Relaxed structures: P-6m2 NbN(10-10) on P42/mnm CoF2(110)

5 cells of NbN(10-10) on 2 of CoF2(110), with [1-21-6] along [001]; the film is strained by +0.4% and −2.1% in the plane and +0.5% along its normal. The learned potential PET-MAD placed the film on the substrate, for up to three pairs of terminations. DFT then relaxed up to 6 Å on each side of the interface, with the rest of the substrate held and the rest of the film rigid, and the same atoms of each slab alone.

The interface (24 Co, 48 F, 25 N and 25 Nb atoms), relaxed in r2SCAN+rVV10:
122
Lattice="6.3578 0 0 0 6.5501 0 0 0 44.8" pbc="T T F"
F 0.004 6.546 6.811
F 3.183 6.546 6.811
Co 1.594 0.004 7.931
Co 4.773 0.004 7.931
F 1.594 2.069 7.957
F 4.772 2.069 7.957
F 1.592 4.491 7.978
F 4.771 4.491 7.978
Co 0.004 3.278 8.174
Co 3.183 3.278 8.174
F 0.001 0.012 9.368
F 3.18 0.012 9.368
F 0.001 3.269 10.132
F 3.18 3.269 10.132
Co 3.177 0 11.355
Co 6.356 0 11.355
F 1.588 1.29 11.405
F 4.767 1.29 11.405
Co 1.59 3.274 11.438
Co 4.769 3.274 11.438
F 1.589 5.258 11.399
F 4.768 5.258 11.399
F 0 3.275 12.693
F 3.179 3.275 12.693
F 0 0 13.394
F 3.179 0 13.394
Co 1.589 0 14.681
Co 4.768 0 14.681
F 1.589 1.988 14.681
F 4.768 1.988 14.681
Co 0 3.275 14.681
Co 3.179 3.275 14.681
F 1.589 4.562 14.681
F 4.768 4.562 14.681
F 0 0 15.968
F 3.179 0 15.968
F 0 3.275 16.669
F 3.179 3.275 16.669
Co 0 0 17.956
Co 3.179 0 17.956
F 1.589 1.287 17.956
F 4.768 1.287 17.956
Co 1.589 3.275 17.956
Co 4.768 3.275 17.956
F 1.589 5.263 17.956
F 4.768 5.263 17.956
F 0 3.275 19.244
F 3.179 3.275 19.244
F 0 0 19.944
F 3.179 0 19.944
F 4.787 1.977 21.133
F 4.749 4.571 21.132
Co 3.205 3.254 21.212
Co 6.331 3.294 21.211
F 1.569 1.998 21.301
F 1.609 4.55 21.3
Co 1.589 6.549 21.347
Co 4.768 6.549 21.277
F 3.235 0.153 22.591
F 6.301 6.392 22.59
F 3.363 3.275 23.172
F 6.17 3.281 23.171
Co 1.588 3.273 24.101
F 1.403 1.221 24.283
F 1.774 5.327 24.287
Co 3.157 0.271 24.715
F 4.995 1.244 24.715
F 4.541 5.304 24.72
Co 0.02 6.278 24.714
Co 4.767 3.274 24.791
F 2.913 2.674 25.465
F 0.264 3.872 25.465
N 3.457 0.581 26.945
N 6.079 5.965 26.945
N 4.768 3.273 27.017
N 0.922 1.94 27.117
N 2.257 4.606 27.117
Nb 2.841 2.62 27.62
Nb 0.337 3.926 27.62
Nb 5.41 1.315 27.651
Nb 4.126 5.23 27.651
Nb 1.589 6.548 27.703
N 0.314 0.65 29.431
N 4.127 1.959 29.392
N 1.59 3.273 29.419
N 5.41 4.587 29.392
N 2.865 5.896 29.431
Nb 2.226 1.313 30.277
Nb 6.038 2.619 30.266
Nb 3.498 3.927 30.266
Nb 0.954 5.232 30.277
Nb 4.768 6.548 30.268
N 3.497 0.654 31.988
N 0.954 1.964 31.988
N 4.769 3.274 31.988
N 2.226 4.584 31.988
N 6.041 5.894 31.988
Nb 5.403 1.307 32.849
Nb 2.86 2.617 32.849
Nb 0.317 3.928 32.849
Nb 4.132 5.237 32.849
Nb 1.589 6.547 32.849
N 0.316 0.653 34.557
N 4.131 1.963 34.557
N 1.587 3.273 34.557
N 5.402 4.583 34.557
N 2.859 5.893 34.557
Nb 2.223 1.307 35.425
Nb 6.038 2.617 35.425
Nb 3.495 3.927 35.425
Nb 0.952 5.237 35.425
Nb 4.766 6.547 35.425
N 3.494 0.653 37.108
N 0.951 1.963 37.108
N 4.766 3.273 37.108
N 2.223 4.583 37.108
N 6.037 5.893 37.108
Nb 5.402 1.309 37.975
Nb 2.859 2.619 37.975
Nb 0.316 3.929 37.975
Nb 4.13 5.239 37.975
Nb 1.587 6.549 37.975

The strained slab of P-6m2 NbN(10-10) alone (25 N and 25 Nb atoms), relaxed in r2SCAN+rVV10:
50
Lattice="6.3578 0 0 0 6.5501 0 0 0 24" pbc="T T F"
N 3.499 0.656 6.53
N 0.955 1.966 6.53
N 4.77 3.276 6.53
N 2.227 4.586 6.53
N 6.042 5.896 6.53
Nb 1.591 0.002 7.145
Nb 5.406 1.312 7.145
Nb 2.862 2.622 7.145
Nb 0.319 3.932 7.145
Nb 4.134 5.242 7.145
N 0.32 0.655 8.908
N 4.134 1.965 8.908
N 1.591 3.275 8.908
N 5.406 4.585 8.908
N 2.863 5.895 8.908
Nb 4.77 0 9.765
Nb 2.227 1.31 9.765
Nb 6.041 2.62 9.765
Nb 3.498 3.93 9.765
Nb 0.955 5.24 9.765
N 3.499 0.656 11.485
N 0.956 1.966 11.485
N 4.771 3.276 11.485
N 2.228 4.586 11.485
N 6.042 5.896 11.485
Nb 1.59 0 12.345
Nb 5.405 1.31 12.345
Nb 2.862 2.62 12.345
Nb 0.319 3.93 12.345
Nb 4.133 5.24 12.345
N 0.318 0.655 14.053
N 4.132 1.965 14.053
N 1.589 3.275 14.053
N 5.404 4.585 14.053
N 2.861 5.895 14.053
Nb 4.768 0 14.921
Nb 2.225 1.31 14.921
Nb 6.039 2.62 14.921
Nb 3.496 3.93 14.921
Nb 0.953 5.24 14.921
N 3.496 0.656 16.604
N 0.953 1.966 16.604
N 4.768 3.276 16.604
N 2.224 4.586 16.604
N 6.039 5.896 16.604
Nb 1.589 0.002 17.471
Nb 5.404 1.312 17.471
Nb 2.86 2.622 17.471
Nb 0.317 3.932 17.471
Nb 4.132 5.242 17.471
